Relaxed point defects in Sc4Ti3O12 (P-1)

Each is one defect in a periodic cell, named by the atoms that it adds and removes. Nearby atoms may have rearranged, and its site needn't be the most stable one. Unless it was free, the lattice is the bulk crystal's, which may come from another functional.

One O vacancy (O71Sc24Ti18, charge +2), loosely relaxed in r2SCAN:
113
Lattice="-6.7782 5.9592 0.0041 2.0635 2.3212 -11.6603 -10.8442 -5.9591 0.0344" pbc="T T T"
O -7.253 -1.549 -11.4
O -9.507 -2.691 -11.309
O -4.492 3.23 -11.196
O -2.463 4.704 -11.189
O -8.274 4.83 -11.202
O -10.232 3.297 -11.149
Sc -0.52 3.996 -11.021
Sc -6.332 4.107 -11.039
Sc -12.091 4.028 -10.859
O -12.225 1.75 -10.709
Ti -5.371 7.17 -10.666
Ti -10.33 1.234 -10.619
Ti -4.477 1.191 -10.614
O -6.4 1.457 -10.522
O -0.466 1.592 -10.511
O -10.065 -0.501 -9.801
O -4.224 -0.488 -9.754
O -5.151 5.505 -9.791
Sc -8.302 -1.782 -9.553
Sc -3.394 4.15 -9.49
Sc -9.161 4.202 -9.474
O -14.94 2.034 -9.422
O -3.208 1.994 -9.291
O -9.101 2.021 -9.232
O -7.038 3.671 -9.082
O -6.16 -2.271 -8.998
O -1.21 3.674 -9.049
Ti -13.161 1.797 -8.607
Ti -7.218 1.772 -8.643
Ti -1.363 1.79 -8.593
O -7.567 -0.185 -8.263
O -13.499 -0.171 -8.236
O -11.4 1.328 -8.235
O -8.442 5.78 -8.202
O -5.484 1.362 -8.113
O 0.389 1.361 -8.076
Sc -11.121 -0.729 -7.98
Sc -5.249 -0.689 -7.914
Sc -6.195 5.263 -7.926
O -9.318 -1.945 -7.696
O -4.413 4.047 -7.657
O -10.26 4.064 -7.679
Sc -9.953 2.192 -7.002
O -13.776 2.111 -6.876
O -7.844 2.116 -6.868
Sc -4.1 2.181 -6.867
Sc -9.119 -3.763 -6.783
O -1.973 2.11 -6.833
Ti -14.148 -0.737 -6.489
Ti -8.251 -0.748 -6.492
O -9.898 0.172 -6.361
Ti -9.165 5.232 -6.445
O -12.145 -1.309 -6.266
O -4.041 0.157 -6.271
O -6.304 -1.28 -6.249
O -7.173 4.695 -6.201
O -4.914 6.128 -6.193
O -8.391 -2.335 -5.355
O -11.522 2.159 -5.401
O -9.276 3.6 -5.41
O -3.387 3.634 -5.378
O -5.65 2.163 -5.35
O -10.585 -3.832 -5.174
Ti -6.375 -2.903 -5.19
Ti -7.3 3.042 -5.206
Ti -1.433 3.062 -5.143
Sc -11.363 0.121 -4.848
O -13.498 0.233 -4.807
O -7.739 0.196 -4.762
O -1.834 0.224 -4.79
Sc -5.635 0.135 -4.722
Sc -6.509 6.096 -4.61
O -5.298 -1.734 -3.975
O -11.203 -1.689 -3.936
O -6.157 4.236 -3.95
Sc -10.295 3.025 -3.708
Sc -4.409 3.059 -3.672
Sc -9.375 -2.911 -3.595
O -10.1 0.956 -3.492
O -4.224 0.99 -3.539
O -7.084 -3.461 -3.445
O -7.985 2.492 -3.421
O -2.16 2.529 -3.395
Ti -14.054 0.536 -3.127
Ti -2.532 0.518 -3.061
Ti -8.342 0.545 -3.001
O -15.891 0.991 -2.963
O -9.418 4.606 -2.61
O -8.511 -1.361 -2.51
O -14.401 -1.269 -2.479
O -0.654 0.29 -2.477
O -6.47 0.281 -2.355
O -12.434 0.381 -2.192
Sc -7.215 4.067 -2.178
Sc -6.325 -1.88 -2.121
Sc -12.235 -1.827 -2.079
O -10.533 -3.101 -1.814
O -11.309 2.828 -1.847
O -5.466 2.77 -1.842
Ti -10.412 -4.866 -1.099
O -3.364 0.69 -1.103
O -9.17 0.815 -1.09
Ti -5.269 1.061 -1.006
Ti -11.046 1.185 -0.967
Sc -9.22 -1.822 -0.58
Sc -3.337 -1.637 -0.625
O -6.02 5.157 -0.578
Sc -15.108 -1.852 -0.548
O -13.145 -2.47 -0.39
O -7.239 -2.504 -0.417
O -5.261 -0.959 -0.412
O -11.091 -0.942 -0.373
O -8.109 3.613 -0.436

One O vacancy (O71Sc24Ti18), loosely relaxed in r2SCAN:
113
Lattice="-6.7782 5.9592 0.0041 2.0635 2.3212 -11.6603 -10.8442 -5.9591 0.0344" pbc="T T T"
O -9.416 -2.698 -11.189
O -7.399 -1.211 -11.188
O -10.325 3.263 -11.202
O -4.451 3.265 -11.224
O -8.31 4.766 -11.2
O -2.422 4.755 -11.206
Sc -12.222 4.018 -11.011
Sc -6.351 4.027 -11.023
Sc -0.47 4.021 -11.034
Ti -10.338 1.205 -10.612
Ti -4.461 1.199 -10.64
O -0.498 1.586 -10.555
Ti -5.38 7.164 -10.63
O -12.235 1.576 -10.512
O -6.357 1.58 -10.528
O -10.12 -0.493 -9.754
O -4.255 -0.485 -9.779
O -5.139 5.467 -9.795
Sc -8.341 -1.77 -9.485
Sc -9.245 4.179 -9.495
Sc -3.367 4.184 -9.511
O -9.11 2.011 -9.28
O -3.22 2.006 -9.311
O -14.991 2.014 -9.242
O -7.081 3.663 -9.054
O -1.191 3.661 -9.052
O -6.166 -2.301 -9.038
Ti -13.126 1.788 -8.591
Ti -7.237 1.761 -8.622
Ti -1.38 1.779 -8.636
O -7.56 -0.171 -8.289
O -13.462 -0.186 -8.188
O -8.507 5.771 -8.226
O -11.397 1.341 -8.086
O 0.36 1.311 -8.15
O -5.503 1.351 -8.093
Sc -6.177 5.222 -7.966
Sc -11.156 -0.709 -7.917
Sc -5.284 -0.711 -7.944
O -10.286 4.04 -7.664
O -4.398 4.024 -7.677
O -9.333 -1.909 -7.596
Sc -9.06 -3.789 -6.943
O -1.98 2.094 -6.862
Sc -9.981 2.18 -6.886
Sc -4.102 2.176 -6.884
O -7.87 2.047 -6.831
O -13.761 2.131 -6.824
Ti -8.26 -0.672 -6.476
Ti -9.174 5.239 -6.466
Ti -14.139 -0.745 -6.43
O -9.951 0.164 -6.262
O -4.044 0.152 -6.268
O -7.186 4.664 -6.26
O -4.939 6.111 -6.302
O -12.164 -1.309 -6.223
O -6.33 -1.276 -6.242
O -9.268 3.623 -5.39
O -3.397 3.592 -5.39
O -10.532 -3.745 -5.347
O -11.511 2.157 -5.34
O -5.662 2.152 -5.336
Ti -6.381 -2.876 -5.19
Ti -1.397 3.036 -5.179
Ti -7.298 3.061 -5.177
O -13.568 0.188 -4.752
O -1.784 0.243 -4.791
Sc -6.463 6.099 -4.766
Sc -11.446 0.138 -4.727
O -7.725 0.108 -4.708
Sc -5.603 0.136 -4.695
O -5.259 -1.712 -3.955
O -6.186 4.253 -3.97
O -11.144 -1.711 -3.939
Sc -9.343 -2.922 -3.683
Sc -10.284 3.038 -3.687
Sc -4.416 3.036 -3.69
O -7.176 -3.389 -3.498
O -15.94 0.97 -3.48
O -10.063 0.985 -3.486
O -4.158 0.989 -3.537
O -7.969 2.498 -3.425
O -2.074 2.507 -3.408
Ti -14.197 0.515 -3
Ti -8.332 0.537 -2.982
Ti -2.428 0.542 -3.02
O -14.36 -1.349 -2.563
O -9.38 4.614 -2.593
O -8.501 -1.34 -2.54
O -6.445 0.311 -2.354
O -12.362 0.34 -2.316
O -0.592 0.309 -2.324
Sc -12.178 -1.858 -2.113
Sc -6.331 -1.852 -2.142
Sc -7.218 4.099 -2.134
O -10.382 -3.156 -1.856
O -5.441 2.808 -1.853
O -11.328 2.815 -1.848
O -15.06 0.733 -1.077
O -3.318 0.74 -1.109
O -9.194 0.751 -1.079
Ti -10.182 -4.848 -0.989
Ti -11.097 1.131 -0.991
Ti -5.216 1.116 -1.007
Sc -15.081 -1.705 -0.573
Sc -9.212 -1.711 -0.586
Sc -3.339 -1.697 -0.622
O -13.123 -2.44 -0.414
O -7.251 -2.447 -0.434
O -11.108 -0.94 -0.413
O -5.238 -0.941 -0.43
O -8.164 3.529 -0.435
O -6.133 5.013 -0.412

One O vacancy (O71Sc24Ti18, charge +1, atomic moments summing to 0.8 μB), loosely relaxed in r2SCAN:
113
Lattice="-6.7782 5.9592 0.0041 2.0635 2.3212 -11.6603 -10.8442 -5.9591 0.0344" pbc="T T T"
O -7.296 -1.41 -11.294
O -9.473 -2.73 -11.225
O -4.491 3.237 -11.207
O -10.268 3.297 -11.156
O -2.445 4.688 -11.198
O -8.288 4.818 -11.198
Sc -0.477 3.972 -11.031
Sc -6.333 4.113 -11.033
Sc -12.142 4.04 -10.87
O -12.246 1.731 -10.687
Ti -5.35 7.204 -10.705
Ti -10.348 1.229 -10.614
Ti -4.481 1.201 -10.615
O -6.396 1.491 -10.52
O -0.491 1.58 -10.51
O -10.082 -0.495 -9.79
O -4.24 -0.484 -9.759
O -5.151 5.503 -9.796
Sc -8.329 -1.795 -9.546
Sc -9.184 4.199 -9.479
Sc -3.398 4.166 -9.501
O -14.938 2.007 -9.37
O -3.218 2.004 -9.292
O -9.103 2.026 -9.237
O -7.049 3.675 -9.076
O -1.202 3.669 -9.052
O -6.159 -2.28 -8.984
Ti -13.161 1.799 -8.603
Ti -7.224 1.773 -8.647
Ti -1.357 1.789 -8.616
O -13.484 -0.18 -8.226
O -7.572 -0.179 -8.247
O -11.394 1.327 -8.228
O -8.456 5.78 -8.21
O -5.491 1.362 -8.114
O 0.376 1.36 -8.063
Sc -11.131 -0.73 -7.975
Sc -5.259 -0.689 -7.917
Sc -6.189 5.266 -7.939
O -9.336 -1.94 -7.678
O -4.415 4.046 -7.663
O -10.269 4.062 -7.679
Sc -9.956 2.192 -6.997
O -13.772 2.105 -6.861
O -7.849 2.12 -6.869
Sc -4.095 2.182 -6.882
Sc -9.115 -3.765 -6.79
O -1.979 2.112 -6.84
Ti -14.151 -0.738 -6.484
Ti -8.253 -0.74 -6.484
Ti -9.163 5.235 -6.449
O -12.149 -1.309 -6.259
O -9.904 0.175 -6.35
O -4.043 0.158 -6.28
O -6.301 -1.284 -6.246
O -7.175 4.692 -6.212
O -4.914 6.127 -6.204
O -8.385 -2.333 -5.358
O -11.524 2.16 -5.397
O -5.648 2.159 -5.357
O -9.276 3.602 -5.41
O -3.391 3.63 -5.382
O -10.59 -3.83 -5.195
Ti -6.38 -2.906 -5.185
Ti -7.296 3.043 -5.206
Ti -1.433 3.054 -5.152
Sc -11.376 0.123 -4.834
O -13.503 0.231 -4.801
O -7.727 0.202 -4.77
O -1.837 0.226 -4.801
Sc -5.62 0.138 -4.72
Sc -6.517 6.096 -4.605
O -5.299 -1.735 -3.974
O -6.155 4.224 -3.962
O -11.195 -1.689 -3.944
Sc -10.297 3.023 -3.709
Sc -4.405 3.047 -3.677
Sc -9.379 -2.903 -3.605
O -10.087 0.958 -3.508
O -4.206 0.988 -3.544
O -7.087 -3.462 -3.437
O -7.981 2.494 -3.424
O -2.147 2.528 -3.398
Ti -14.075 0.527 -3.113
O -15.913 0.981 -3.058
Ti -8.336 0.548 -2.997
Ti -2.495 0.507 -3.043
O -9.429 4.594 -2.616
O -14.405 -1.274 -2.481
O -8.493 -1.347 -2.528
O -0.644 0.253 -2.491
O -6.461 0.287 -2.356
O -12.413 0.363 -2.209
Sc -7.217 4.077 -2.175
Sc -6.327 -1.874 -2.123
Sc -12.205 -1.843 -2.077
O -10.475 -3.059 -1.826
O -11.316 2.82 -1.848
O -5.458 2.764 -1.849
Ti -10.277 -4.857 -1.119
O -3.346 0.685 -1.111
O -9.173 0.813 -1.098
Ti -5.251 1.065 -1.005
Ti -11.061 1.172 -0.962
Sc -9.224 -1.795 -0.578
Sc -3.338 -1.648 -0.624
Sc -15.109 -1.852 -0.549
O -6.053 5.083 -0.533
O -13.136 -2.464 -0.388
O -7.242 -2.487 -0.421
O -5.257 -0.953 -0.411
O -11.096 -0.926 -0.362
O -8.134 3.597 -0.444
